Relaxed structures from a DFT study of these cases:
- Al on Zn's site with added H near the interface of amorphous HfO2 on amorphous InGaZn4O7
- Al on Zn's site near the interface of amorphous HfO2 on amorphous InGaZn4O7

They can include metastable forms and reference structures, such as a clean host or a free molecule. Learned potentials proposed many of the starting structures, and made any amorphous part.

A periodic cell (AlGa11HHf40In11O157Zn43, charge +2), relaxed in r2SCAN:
264
Lattice="11 0 0 0 11 0 0 0 26.5684" pbc="T T T"
O 4.362 8.59 0.144
O 10.897 7.097 0.554
O 2.913 6.468 0.677
In 1.481 2.484 0.854
O 6.75 8.961 0.924
O 9.703 9.488 0.861
Zn 7.32 7.104 1.122
Zn 0.162 10.76 1.065
O 6.165 5.537 1.306
Zn 5.896 1.771 1.423
O 1.287 4.446 1.489
Zn 2.842 8.354 1.475
O 5.147 10.962 1.53
O 1.837 9.939 1.577
In 7.98 10.5 1.58
O 10.874 1.547 2.024
Zn 4.421 6.013 1.962
Zn 3.317 0.034 2.192
Zn 10.172 7.935 2.184
O 7.806 1.424 2.314
O 2.636 1.841 2.484
Zn 5.532 9.143 2.534
O 5.428 3.219 2.583
O 8.924 4.109 2.642
Zn 6.948 4.352 2.671
Ga 9.314 2.342 2.759
O 8.43 7.24 2.779
O 4.24 7.792 2.877
Zn 1.496 5.163 3.224
O 3.474 5.404 3.61
O 0.142 6.503 3.65
O 7.06 9.942 3.59
Zn 0.999 1.825 3.731
In 3.76 3.198 3.73
O 10.271 9.156 3.906
O 4.027 10.574 4.038
In 9.09 5.682 4.091
Zn 5.829 0.252 4.385
O 1.749 3.507 4.439
Zn 8.223 8.648 4.419
O 9.978 1.866 4.504
O 7.141 4.863 4.6
Ga 3.645 7.034 4.597
O 2.215 8.342 4.598
Zn 10.162 10.927 4.695
Ga 0.426 7.952 4.766
O 5.064 2.06 5.039
O 1.281 0.273 5.128
Ga 2.766 10.021 5.183
Zn 6.412 3.353 5.454
O 8.322 7.178 5.669
O 5.093 7.365 5.689
O 10.104 4.942 5.842
Zn 1.099 4.664 5.902
Zn 6.579 6.133 6.048
Zn 9.606 3.054 6.09
O 8.962 10.397 6.121
O 2.423 6.074 6.259
O 6.069 10.857 6.405
O 0.13 7.941 6.587
Ga 1.2 1.316 6.682
O 7.816 2.412 6.741
Zn 5.448 8.985 6.669
Zn 4.711 1.305 6.769
Ga 7.759 0.499 6.949
O 0.491 2.971 6.924
O 5.455 4.508 6.885
O 3.359 9.469 6.886
In 9.545 6.538 7.288
O 2.893 1.111 7.402
Zn 3.787 5.274 7.413
Zn 10.232 9.565 7.373
Zn 2.054 7.662 7.526
O 0.152 0.277 7.81
O 7.764 5.462 7.973
O 6.455 8.318 8.267
In 6.695 3.602 8.399
O 5.278 2.015 8.519
Ga 2.755 10.454 8.459
Zn 0.731 3.916 8.673
O 10.789 5.612 8.729
O 7.834 0.264 8.771
O 2.7 4.112 8.842
O 3.581 6.878 8.783
O 9.489 8.438 8.834
O 1.583 9.072 8.875
Zn 3.393 2.332 9.235
Zn 4.721 8.345 9.306
Zn 5.893 0.531 9.548
Ga 0.343 0.94 9.524
In 6.813 6.42 9.529
O 4.326 10.239 9.551
O 10.82 2.639 9.818
In 7.757 9.329 9.781
O 2.159 0.759 9.859
O 5.431 4.87 10.03
In 0.055 9 10.312
O 7.444 3.048 10.404
In 3.366 5.5 10.365
Ga 10.344 6.003 10.443
Zn 8.395 1.265 10.602
O 6.147 7.977 10.745
O 10.304 10.931 10.665
O 8.475 6.126 10.871
O 4.138 2.047 11.139
O 0.594 7.187 11.093
O 6.972 10.949 11.078
Zn 5.664 3.326 11.347
O 8.953 8.739 11.542
In 3.524 10.934 11.491
Zn 8.46 4.243 11.594
Zn 10.867 2.85 11.733
O 10.451 4.695 11.751
O 2.301 4.593 11.966
O 1.771 9.843 12.04
O 3.789 6.867 12.052
Zn 2.164 7.965 12.216
Zn 2.701 2.692 12.293
H 9.155 9.349 12.281
O 9.218 1.779 12.353
Ga 5.291 7.906 12.397
Zn 8.395 7.193 12.625
O 4.865 9.666 12.587
Zn 10.548 0.275 12.658
O 0.979 1.765 12.905
Zn 6.524 10.801 12.912
O 5.166 3.998 13.13
Zn 0.57 5.53 13.122
Zn 3.549 5.178 13.415
O 6.553 7.049 13.437
O 8.22 4.201 13.532
O 3.686 0.668 13.61
O 6.593 1.661 13.752
O 1.379 7.162 13.774
O 10.068 9.73 13.763
Ga 8.334 2.37 13.931
Zn 1.898 10.855 13.901
Zn 6.487 5.059 13.978
O 9.723 6.898 14.018
O 2.931 3.081 14.274
O 7.03 9.649 14.386
Al 0.036 8.245 14.47
Hf 4.82 2.257 14.631
O 10.917 4.285 14.621
Zn 4.555 10.149 14.716
Hf 1.121 2.688 14.966
O 4.375 8.24 14.969
O 1.55 9.324 14.993
O 9.423 1.493 15.161
O 3.146 5.653 15.203
Hf 9.331 5.343 15.39
Hf 8.731 10.271 15.361
O 1.191 0.823 15.541
O 7.294 5.875 15.573
Hf 6.496 7.819 15.554
Hf 2.507 7.543 15.696
O 4.852 0.748 16.003
O 5.101 3.762 15.986
O 8.248 3.73 16.145
O 0.419 7.412 16.096
O 8.402 8.335 16.158
O 7.591 0.467 16.535
O 10.338 9.788 16.467
O 1.778 3.362 16.756
Hf 3.363 4.659 16.963
O 5.543 6.648 17.041
O 5.867 9.195 16.993
Hf 1.276 10.382 17.013
Hf 8.74 2.084 17.226
O 2.813 9.036 17.223
O 9.588 5.962 17.277
Hf 6.597 4.758 17.371
Hf 10.063 7.968 17.522
O 2.97 6.54 17.598
Hf 5.87 0.161 17.686
O 1.958 0.849 18.147
Hf 4.497 8.066 18.094
O 10.204 0.942 18.182
O 10.157 3.492 18.163
O 7.23 2.917 18.304
O 4.79 4.38 18.432
Hf 0.865 2.408 18.573
O 0.263 9.38 18.664
O 7.536 5.813 18.86
O 8.679 8.675 18.912
O 4.721 9.977 18.949
O 7.49 0.355 18.992
O 5.083 1.57 19.201
O 2.214 3.983 19.188
Hf 9.424 5.118 19.279
O 0.226 6.803 19.305
Hf 9.321 10.615 19.581
O 5.506 7.491 19.793
Hf 4.13 3.313 20.052
Hf 7.143 2.021 20.325
Hf 1.607 5.622 20.321
Hf 7.561 7.699 20.282
Hf 1.042 8.79 20.408
Hf 4.293 0.033 20.542
O 0.543 2.053 20.537
O 8.538 3.663 20.453
O 2.652 7.492 20.58
O 2.34 10.336 20.56
O 8.946 1.158 20.813
O 10.814 4.683 20.837
O 8.903 6.451 20.971
O 3.242 1.741 21.1
O 5.818 3.455 21.095
O 10.822 10.358 21.064
O 3.46 4.973 21.243
O 8.28 9.532 21.269
O 6.096 0.548 21.422
Hf 9.919 2.761 21.643
Hf 4.599 7.382 21.658
Hf 1.519 0.761 21.843
O 4.628 9.466 21.858
O 10.927 7.961 22.046
O 6.62 7.998 22.145
O 1.314 5.892 22.397
O 5.666 5.883 22.613
Hf 10.047 5.956 22.605
O 7.777 2.514 22.669
Hf 6.5 10.052 22.706
Hf 9.816 9.823 22.838
O 1.634 3.21 22.945
O 10.781 1.163 22.961
Hf 6.474 4.069 22.982
O 1.588 9.694 22.983
Hf 2.882 4.613 23.2
O 10.201 3.966 23.277
O 8.156 5.464 23.45
O 3.5 7.296 23.363
Hf 1.478 7.698 23.493
O 4.57 3.456 23.639
O 8.221 10.833 23.574
O 2.37 0.962 23.746
O 8.836 8.146 23.709
Hf 7.016 7.081 24.087
O 5.676 0.578 24.225
Hf 0.466 2.461 24.525
O 10.899 6.699 24.511
O 6.011 8.891 24.5
Hf 7.7 1.474 24.66
O 10.725 9.636 24.712
Hf 4.031 1.851 24.867
O 2.399 5.667 24.883
O 7.133 3.551 24.985
Zn 9.069 4.092 24.985
Hf 1.803 10.421 24.97
O 9.487 2.054 25.133
O 5.531 6.085 25.235
O 2.095 8.412 25.301
Hf 3.851 7.146 25.485
O 2.348 2.905 25.558
Hf 9.796 8.084 25.66
O 3.613 0.001 25.776
O 10.925 4.081 25.788
O 8.114 7.023 25.893
O 0.792 0.857 26.038
Hf 5.514 10.16 26.089
O 7.233 0.381 26.326
Zn 5.863 4.382 26.28
O 5.059 2.584 26.392
Hf 1.048 5.618 26.442

A periodic cell (AlGa11HHf40In11O157Zn43, charge +2), relaxed in r2SCAN:
264
Lattice="11 0 0 0 11 0 0 0 26.5684" pbc="T T T"
O 4.382 8.623 0.125
O 2.951 6.477 0.648
O 10.944 7.114 0.553
In 1.461 2.519 0.852
O 6.775 8.976 0.902
O 9.718 9.492 0.877
Zn 7.335 7.12 1.116
Zn 0.156 10.784 1.051
O 6.18 5.555 1.313
Zn 5.908 1.811 1.419
Zn 2.845 8.375 1.405
O 1.294 4.484 1.491
O 1.852 9.967 1.52
O 5.177 10.997 1.496
In 7.991 10.523 1.565
Zn 4.421 6.013 1.939
O 10.863 1.569 2.03
Zn 3.333 0.077 2.118
Zn 10.186 7.933 2.181
O 7.801 1.449 2.31
O 2.63 1.869 2.477
Zn 5.534 9.184 2.485
O 5.412 3.252 2.585
O 8.916 4.131 2.675
Zn 6.94 4.377 2.686
Ga 9.306 2.365 2.764
O 8.44 7.255 2.792
O 4.249 7.823 2.832
Zn 1.491 5.184 3.236
O 3.47 5.446 3.622
O 7.067 9.959 3.57
Zn 0.999 1.844 3.72
In 3.745 3.222 3.732
O 0.136 6.517 3.675
O 10.283 9.17 3.926
O 4.038 10.58 3.954
In 9.077 5.703 4.119
Zn 5.826 0.263 4.365
Zn 8.205 8.646 4.393
O 9.971 1.886 4.509
O 1.733 3.525 4.456
Ga 3.705 7.107 4.525
O 7.116 4.894 4.617
O 2.233 8.346 4.678
Zn 10.152 10.95 4.669
Ga 0.43 7.962 4.788
O 5.043 2.077 5.034
O 1.301 0.31 5.111
Ga 2.792 10.069 5.134
Zn 6.374 3.382 5.463
O 8.287 7.207 5.696
O 5.076 7.413 5.704
Zn 1.052 4.632 5.943
O 10.064 4.956 5.884
Zn 9.572 3.063 6.092
Zn 6.542 6.164 6.058
O 8.937 10.469 6.104
O 2.358 6.005 6.35
O 6.08 10.888 6.375
O 0.086 7.935 6.602
Ga 1.186 1.329 6.674
O 7.788 2.465 6.749
Zn 5.44 9.024 6.72
Zn 4.705 1.301 6.761
O 3.481 9.679 6.823
Ga 7.73 0.561 6.941
O 5.431 4.546 6.898
O 0.426 2.955 6.981
In 9.496 6.545 7.327
Zn 10.137 9.559 7.306
O 2.878 1.24 7.426
Zn 3.754 5.252 7.482
Zn 2.023 7.532 7.51
O 0.208 0.193 7.785
O 7.717 5.522 8.07
In 6.659 3.651 8.418
O 6.397 8.36 8.359
Ga 2.793 10.52 8.402
O 5.284 2.034 8.502
O 7.794 0.308 8.76
Zn 0.639 3.905 8.753
O 10.751 5.643 8.803
O 9.48 8.452 8.834
O 1.791 8.986 8.764
O 2.607 4.137 8.917
O 3.6 6.842 8.854
Zn 3.354 2.364 9.195
Zn 4.643 8.372 9.43
Ga 0.259 0.938 9.482
Zn 5.818 0.562 9.599
In 6.714 6.462 9.623
O 4.285 10.283 9.579
O 2.065 0.72 9.828
O 10.655 2.589 9.839
In 7.733 9.364 9.761
O 5.387 4.855 10.058
In 0.267 9.059 10.069
O 7.403 3.105 10.439
Zn 8.285 1.348 10.481
In 3.361 5.468 10.451
Ga 10.211 5.992 10.498
O 10.189 10.797 10.467
O 6.022 7.979 10.881
O 4.071 2.094 11.041
O 8.375 6.165 10.977
O 6.942 10.938 11.085
O 0.19 7.371 11.233
Zn 5.602 3.313 11.365
H 9.575 8.33 11.521
In 3.398 10.984 11.497
Zn 8.386 4.286 11.668
O 10.403 4.601 11.726
O 8.756 8.839 11.688
Zn 10.736 2.667 11.794
O 1.64 9.806 11.88
O 2.271 4.591 12.072
O 3.637 6.89 12.098
Zn 2.029 7.965 12.168
O 9.104 1.532 12.334
Zn 9.607 10.621 12.335
Zn 2.719 2.641 12.383
Ga 5.114 7.923 12.574
O 4.72 9.724 12.611
Zn 8.111 7.262 12.725
Zn 6.413 10.724 12.939
O 0.986 1.817 12.953
O 5.113 3.959 13.147
Zn 0.635 5.363 13.07
O 3.646 0.902 13.46
O 6.388 6.924 13.499
O 8.152 4.076 13.58
Zn 3.497 5.077 13.609
O 1.262 7.172 13.745
Zn 1.147 10.869 13.681
O 6.514 1.573 13.763
Ga 8.247 2.234 13.889
O 10.281 9.671 13.898
O 9.537 6.774 14.005
Zn 6.404 4.96 14.119
O 7.179 9.502 14.259
O 2.919 3.178 14.382
Al 10.779 7.987 14.351
O 10.914 4.279 14.613
Zn 4.062 10.236 14.609
Hf 4.772 2.197 14.662
O 4.455 8.204 14.759
O 2.152 9.678 14.89
Hf 1.108 2.685 14.991
O 9.295 1.446 15.181
Hf 9.255 5.206 15.403
O 3.035 5.742 15.381
Hf 8.71 10.262 15.402
O 0.963 0.828 15.547
Hf 2.564 7.706 15.469
Hf 6.452 7.806 15.586
O 7.262 5.869 15.653
O 4.726 0.671 16.017
O 5.103 3.778 15.969
O 0.482 7.858 15.996
O 8.18 3.692 16.217
O 8.415 8.332 16.179
O 7.485 0.402 16.519
O 10.238 9.963 16.631
O 1.793 3.312 16.795
Hf 1.283 10.312 16.893
O 5.309 6.555 17.01
O 5.803 9.082 17.028
Hf 3.352 4.631 17.097
O 9.785 5.997 17.147
O 2.793 8.74 17.209
Hf 8.682 2 17.255
Hf 6.574 4.678 17.404
Hf 10.08 8.007 17.53
Hf 5.796 0.061 17.68
O 1.923 0.732 18.063
O 10.201 3.487 18.056
Hf 4.41 7.903 18.232
O 10.144 0.998 18.286
O 7.209 2.861 18.334
O 2.914 6.217 18.258
Hf 0.862 2.325 18.536
O 4.838 4.235 18.462
O 0.343 9.365 18.638
O 7.641 5.786 18.733
O 8.72 8.665 18.922
O 7.487 0.325 18.97
O 4.663 9.876 18.966
O 5.057 1.479 19.202
O 2.275 3.807 19.206
Hf 9.521 5.089 19.201
O 0.231 6.835 19.278
Hf 9.327 10.601 19.592
O 5.609 7.412 19.825
Hf 4.145 3.226 20.091
Hf 1.794 5.665 20.083
Hf 7.172 1.989 20.339
Hf 7.629 7.694 20.318
O 8.619 3.628 20.38
Hf 1.061 8.78 20.392
O 0.591 1.999 20.523
O 2.753 7.571 20.541
O 2.36 10.325 20.562
Hf 4.321 10.973 20.566
O 10.919 4.67 20.732
O 8.952 1.119 20.85
O 8.948 6.397 20.928
O 5.859 3.424 21.096
O 10.848 10.345 21.052
O 3.301 1.675 21.182
O 3.53 4.994 21.172
O 8.315 9.515 21.278
O 6.135 0.514 21.424
Hf 9.976 2.738 21.591
Hf 4.659 7.378 21.674
Hf 1.55 0.724 21.853
O 4.678 9.443 21.889
O 10.926 7.985 22.058
O 6.677 7.982 22.164
O 1.381 5.956 22.293
Hf 10.182 5.902 22.479
O 7.821 2.536 22.648
O 5.699 5.88 22.636
Hf 6.558 10.04 22.729
Hf 9.861 9.867 22.859
O 10.81 1.155 22.952
O 1.7 3.258 22.954
Hf 6.509 4.074 22.971
O 1.607 9.721 22.998
Hf 2.925 4.682 23.136
O 10.27 3.952 23.21
O 3.528 7.298 23.35
O 8.242 5.493 23.427
Hf 1.497 7.709 23.481
O 8.257 10.891 23.549
O 4.593 3.482 23.623
O 2.344 0.999 23.782
O 8.808 8.272 23.787
Hf 7.086 7.076 24.107
O 5.703 0.587 24.228
Hf 0.517 2.475 24.499
O 10.921 6.714 24.475
O 6.021 8.884 24.501
Hf 7.737 1.512 24.651
O 10.761 9.668 24.737
O 2.425 5.693 24.847
Hf 4.041 1.894 24.86
Zn 9.116 4.149 24.912
O 7.163 3.583 24.961
Hf 1.823 10.438 25
O 9.523 2.1 25.104
O 5.574 6.11 25.251
O 2.124 8.42 25.293
Hf 3.895 7.172 25.459
O 2.377 2.924 25.588
Hf 9.828 8.096 25.652
O 3.64 0.035 25.772
O 10.964 4.106 25.754
O 8.171 6.991 25.913
O 0.801 0.883 26.052
Hf 5.545 10.193 26.056
O 7.279 0.394 26.306
Zn 5.899 4.407 26.267
O 5.099 2.612 26.376
Hf 1.082 5.637 26.416

A periodic cell (AlGa11HHf40In11O157Zn43, charge +2), relaxed in r2SCAN:
264
Lattice="11 0 0 0 11 0 0 0 26.5684" pbc="T T T"
O 4.396 8.616 0.105
O 2.96 6.468 0.634
O 10.952 7.118 0.557
In 1.464 2.53 0.851
O 6.774 8.974 0.905
O 9.715 9.492 0.89
Zn 0.14 10.798 1.043
Zn 7.332 7.116 1.11
O 6.171 5.556 1.309
Zn 5.89 1.808 1.433
Zn 2.845 8.374 1.377
O 1.863 9.98 1.42
O 1.296 4.492 1.485
O 5.174 10.99 1.504
In 7.984 10.52 1.576
Zn 4.41 5.999 1.944
O 10.851 1.575 2.023
Zn 3.323 0.069 2.116
Zn 10.175 7.926 2.188
O 7.779 1.446 2.312
O 2.613 1.858 2.479
Zn 5.529 9.172 2.482
O 5.373 3.263 2.573
O 8.895 4.12 2.662
Zn 6.919 4.363 2.678
Ga 9.289 2.355 2.764
O 8.425 7.25 2.788
O 4.226 7.825 2.817
Zn 1.464 5.184 3.237
O 3.443 5.45 3.625
O 7.048 9.951 3.578
Zn 0.976 1.83 3.721
In 3.718 3.22 3.735
O 0.108 6.512 3.681
O 10.254 9.16 3.939
O 3.998 10.57 3.966
In 9.049 5.689 4.106
Zn 5.793 0.242 4.372
O 1.706 3.521 4.447
Zn 8.188 8.639 4.404
O 9.943 1.863 4.508
Ga 3.67 7.118 4.511
O 7.089 4.873 4.607
O 2.191 8.341 4.654
Zn 10.117 10.93 4.709
Ga 0.392 7.949 4.81
O 5.016 2.067 5.027
O 1.267 0.295 5.11
Ga 2.755 10.053 5.149
Zn 6.352 3.366 5.466
O 8.252 7.185 5.688
O 5.044 7.416 5.687
Zn 1.022 4.625 5.94
O 10.03 4.929 5.86
Zn 6.5 6.156 6.027
Zn 9.54 3.04 6.09
O 8.906 10.431 6.141
O 2.302 6.01 6.373
O 6.037 10.876 6.385
O 0.029 7.922 6.622
Ga 1.152 1.309 6.676
Zn 4.656 1.291 6.749
Zn 5.397 9.012 6.728
O 7.756 2.441 6.75
O 3.411 9.626 6.843
O 5.398 4.556 6.884
Ga 7.695 0.533 6.961
O 0.403 2.941 6.963
In 9.466 6.504 7.304
O 2.84 1.2 7.43
Zn 10.096 9.534 7.389
Zn 3.717 5.257 7.472
Zn 1.956 7.524 7.567
O 0.163 0.189 7.785
O 7.703 5.495 8.054
O 6.376 8.359 8.349
In 6.622 3.651 8.409
Ga 2.725 10.479 8.421
O 5.242 2.046 8.473
Zn 0.634 3.861 8.736
O 10.745 5.6 8.745
O 7.764 0.292 8.783
O 1.664 8.992 8.803
O 2.595 4.131 8.915
O 3.554 6.853 8.863
O 9.422 8.429 8.931
Zn 3.318 2.351 9.191
Zn 4.629 8.362 9.416
Ga 0.24 0.891 9.492
Zn 5.756 0.583 9.575
In 6.729 6.473 9.591
O 4.242 10.264 9.572
O 2.049 0.72 9.845
O 10.654 2.556 9.835
In 7.67 9.38 9.838
O 5.386 4.878 10.044
In 0.175 8.959 10.198
O 7.384 3.113 10.427
In 3.347 5.472 10.449
Zn 8.239 1.343 10.508
Ga 10.279 5.951 10.456
O 10.175 10.761 10.485
O 8.438 6.156 10.911
O 6.032 7.988 10.853
O 4.072 2.107 11.029
O 6.825 0.029 11.091
O 0.433 7.185 11.181
Zn 5.59 3.339 11.363
In 3.389 10.979 11.494
Zn 8.423 4.256 11.616
O 10.418 4.572 11.706
Zn 10.77 2.65 11.784
O 8.555 8.993 11.859
O 1.646 9.779 11.909
O 2.282 4.596 12.075
O 3.727 6.851 12.141
Zn 2.133 7.95 12.168
O 9.117 1.545 12.335
Zn 2.738 2.651 12.379
Zn 9.727 10.661 12.363
Zn 8.326 7.151 12.62
Ga 5.194 7.928 12.577
H 7.922 9.273 12.577
O 4.716 9.712 12.608
O 1.016 1.792 12.948
Zn 0.643 5.398 13.039
Zn 6.3 10.89 12.954
O 5.137 4.003 13.159
O 3.723 0.915 13.445
O 8.203 4.11 13.547
O 6.548 6.993 13.461
Zn 3.511 5.112 13.606
Zn 1.199 10.855 13.695
O 6.543 1.672 13.797
O 1.335 7.194 13.759
Ga 8.293 2.272 13.903
O 10.35 9.682 13.916
Zn 6.471 5.026 14.03
O 9.644 6.756 13.996
O 7.263 9.633 14.141
O 2.932 3.185 14.368
Al 10.851 8.001 14.361
O 10.944 4.274 14.592
Zn 4.107 10.247 14.613
Hf 4.788 2.246 14.684
O 4.527 8.184 14.742
O 2.222 9.683 14.9
Hf 1.125 2.678 14.981
O 9.356 1.468 15.178
Hf 9.29 5.192 15.387
O 3.066 5.738 15.407
Hf 8.761 10.296 15.394
O 1.009 0.817 15.547
Hf 2.624 7.705 15.47
O 7.291 5.862 15.628
Hf 6.5 7.797 15.573
O 4.757 0.688 16.014
O 5.089 3.783 16.017
O 0.542 7.885 16.011
O 8.449 8.353 16.118
O 8.199 3.682 16.194
O 7.522 0.424 16.504
O 10.272 9.972 16.647
O 1.809 3.301 16.786
Hf 1.325 10.303 16.893
O 5.382 6.59 16.998
O 5.855 9.11 16.999
Hf 3.361 4.626 17.125
O 9.806 6.008 17.116
O 2.853 8.751 17.205
Hf 8.71 2.012 17.268
Hf 6.601 4.691 17.395
Hf 10.118 8.008 17.527
Hf 5.833 0.081 17.667
O 10.226 3.497 18.048
O 1.954 0.726 18.07
Hf 4.47 7.926 18.216
O 10.18 1.007 18.29
O 7.242 2.89 18.336
O 2.963 6.244 18.271
Hf 0.889 2.322 18.528
O 4.875 4.278 18.482
O 0.397 9.34 18.639
O 7.679 5.804 18.719
O 8.745 8.677 18.903
O 7.528 0.363 18.953
O 4.713 9.891 18.96
O 5.086 1.499 19.194
O 2.31 3.826 19.176
Hf 9.56 5.107 19.19
O 0.224 6.795 19.236
Hf 9.349 10.613 19.595
O 5.635 7.423 19.826
Hf 4.178 3.243 20.09
Hf 1.812 5.677 20.08
Hf 7.205 2.014 20.345
Hf 7.66 7.704 20.311
O 8.652 3.644 20.384
Hf 1.099 8.816 20.413
O 0.629 2.012 20.517
O 2.754 7.572 20.576
O 2.396 10.345 20.581
Hf 4.358 10.992 20.56
O 10.949 4.674 20.731
O 8.982 1.135 20.849
O 8.971 6.406 20.928
O 5.885 3.441 21.098
O 10.874 10.365 21.05
O 3.338 1.691 21.186
O 3.536 4.984 21.18
O 8.346 9.526 21.266
O 6.17 0.524 21.413
Hf 10.014 2.754 21.584
Hf 4.685 7.389 21.676
Hf 1.583 0.752 21.869
O 4.709 9.456 21.88
O 10.954 7.986 22.048
O 6.707 7.995 22.158
O 1.396 5.945 22.3
Hf 10.196 5.912 22.485
O 7.83 2.545 22.647
O 5.727 5.893 22.626
Hf 6.589 10.049 22.722
O 1.701 3.218 22.929
Hf 9.901 9.878 22.868
O 10.828 1.159 22.952
Hf 6.524 4.083 22.979
O 1.597 9.726 23.01
Hf 2.916 4.653 23.132
O 10.287 3.96 23.21
O 8.261 5.498 23.433
O 3.558 7.32 23.353
Hf 1.525 7.705 23.475
O 8.285 10.898 23.543
O 4.604 3.486 23.621
O 2.367 0.986 23.797
O 8.841 8.274 23.778
Hf 7.109 7.088 24.102
O 5.722 0.595 24.218
Hf 0.521 2.47 24.506
O 10.94 6.723 24.475
O 6.056 8.897 24.494
Hf 7.747 1.511 24.65
O 2.435 5.692 24.828
O 10.766 9.692 24.762
Hf 4.058 1.893 24.86
Zn 9.128 4.151 24.911
O 7.177 3.583 24.964
Hf 1.838 10.433 25.029
O 9.533 2.103 25.105
O 5.598 6.109 25.238
O 2.131 8.409 25.294
Hf 3.913 7.158 25.451
O 2.39 2.933 25.578
O 10.975 4.11 25.75
Hf 9.844 8.105 25.657
O 3.664 0.038 25.774
O 8.182 7.009 25.912
O 0.81 0.9 26.052
Hf 5.561 10.19 26.053
O 7.294 0.385 26.301
Zn 5.91 4.405 26.266
O 5.114 2.608 26.375
Hf 1.091 5.646 26.406
